Relaxed crystal structures

TiTa3Nb3 (P21/m), relaxed in r2SCAN:
{"group": "P2_1/m", "cell": {"a": 7.189, "b": 4.657, "c": 8.065, "beta": 111.96}, "sites": [["Ti", "2e", 0.2166, 0.25, 0.3217], ["Ta", "2e", 0.3611, 0.25, 0.0346], ["Ta", "2e", 0.5003, 0.25, 0.7447], ["Ta", "2e", 0.7845, 0.25, 0.1794], ["Nb", "2e", 0.0664, 0.25, 0.6099], ["Nb", "2e", 0.6414, 0.25, 0.4614], ["Nb", "2e", 0.931, 0.25, 0.8998]]}

Nb2PdSn (Immm), relaxed in r2SCAN:
{"group": "Immm", "cell": {"a": 3.786, "b": 4.104, "c": 9.087}, "sites": [["Nb", "4i", 0, 0, 0.2477], ["Pd", "2b", 0, 0.5, 0.5], ["Sn", "2d", 0.5, 0, 0.5]]}

Nb2PdSn (Fm-3m), relaxed in r2SCAN:
{"group": "Fm-3m", "cell": {"a": 6.611}, "sites": [["Nb", "8c", 0.25, 0.25, 0.25], ["Pd", "4b", 0.5, 0.5, 0.5], ["Sn", "4a", 0, 0, 0]]}

Nb8W (I4/mmm), relaxed in r2SCAN:
{"group": "I4/mmm", "cell": {"a": 9.873, "c": 3.279}, "sites": [["Nb", "8h", 0.3368, 0.3368, 0], ["Nb", "8i", 0.3331, 0, 0], ["W", "2a", 0, 0, 0]]}

Nb3Ir5 (Amm2), relaxed in r2SCAN:
{"group": "Amm2", "cell": {"a": 4.524, "b": 5.603, "c": 9.696}, "sites": [["Nb", "2a", 0, 0, 0], ["Ir", "2a", 0, 0, 0.4907], ["Ir", "4d", 0, 0.2499, 0.2407], ["Nb", "2b", 0.5, 0, 0.3215], ["Nb", "2b", 0.5, 0, 0.8118], ["Ir", "4e", 0.5, 0.255, 0.064]]}
